Relaxed structures: NbGe2O6

In NbGe2O6, every Ge atom was replaced by Si or Ti. Each began in the structure of NbGe2O6, and the atoms and the lattice relaxed within its symmetry.

NbGe2O6 (P-31m), relaxed in mBEEF (VASP):
{"group": "P-31m", "cell": {"a": 4.854, "c": 4.463}, "sites": [["Ge", "2d", "1/3", "2/3", 0.5], ["Nb", "1a", 0, 0, 0], ["O", "6k", 0, 0.3445, 0.2696]]}

NbSi2O6 (P-31m), relaxed in PBEsol (VASP):
{"group": "P-31m", "cell": {"a": 4.637, "c": 4.417}, "sites": [["Nb", "1a", 0, 0, 0], ["O", "6k", 0, 0.3562, 0.2796], ["Si", "2d", "1/3", "2/3", 0.5]]}

NbSi2O6 (P-31m), relaxed in mBEEF (VASP):
{"group": "P-31m", "cell": {"a": 4.619, "c": 4.432}, "sites": [["Nb", "1a", 0, 0, 0], ["O", "6k", 0, 0.3573, 0.282], ["Si", "2d", "1/3", "2/3", 0.5]]}

NbTi2O6 (P-31m), spin-polarized, relaxed in PBEsol (VASP) (doubtful):
{"group": "P-31m", "cell": {"a": 4.971, "c": 4.437}, "sites": [["Nb", "1a", 0, 0, 0], ["O", "6k", 0, 0.3308, 0.2595], ["Ti", "2d", "1/3", "2/3", 0.5]]}

NbTi2O6 (P-31m), spin-polarized, relaxed in mBEEF (VASP):
{"group": "P-31m", "cell": {"a": 4.985, "c": 4.446}, "sites": [["Nb", "1a", 0, 0, 0], ["O", "6k", 0, 0.3315, 0.2601], ["Ti", "2d", "1/3", "2/3", 0.5]]}

NbSi2O6 (P-31m), held on the lattice of NbGe2O6, relaxed in r2SCAN (VASP):
{"group": "P-31m", "cell": {"a": 4.874, "c": 4.452}, "sites": [["Nb", "1a", 0, 0, 0], ["O", "6k", 0, 0.3569, 0.2835], ["Si", "2d", "1/3", "2/3", 0.5]]}

NbSi2O6 (P-31m), held on the lattice of NbGe2O6, relaxed in PBEsol (VASP):
{"group": "P-31m", "cell": {"a": 4.883, "c": 4.435}, "sites": [["Nb", "1a", 0, 0, 0], ["O", "6k", 0, 0.355, 0.2818], ["Si", "2d", "1/3", "2/3", 0.5]]}

NbSi2O6 (P-31m), held on the lattice of NbGe2O6, relaxed in mBEEF (VASP):
{"group": "P-31m", "cell": {"a": 4.854, "c": 4.463}, "sites": [["Nb", "1a", 0, 0, 0], ["O", "6k", 0, 0.3571, 0.2843], ["Si", "2d", "1/3", "2/3", 0.5]]}
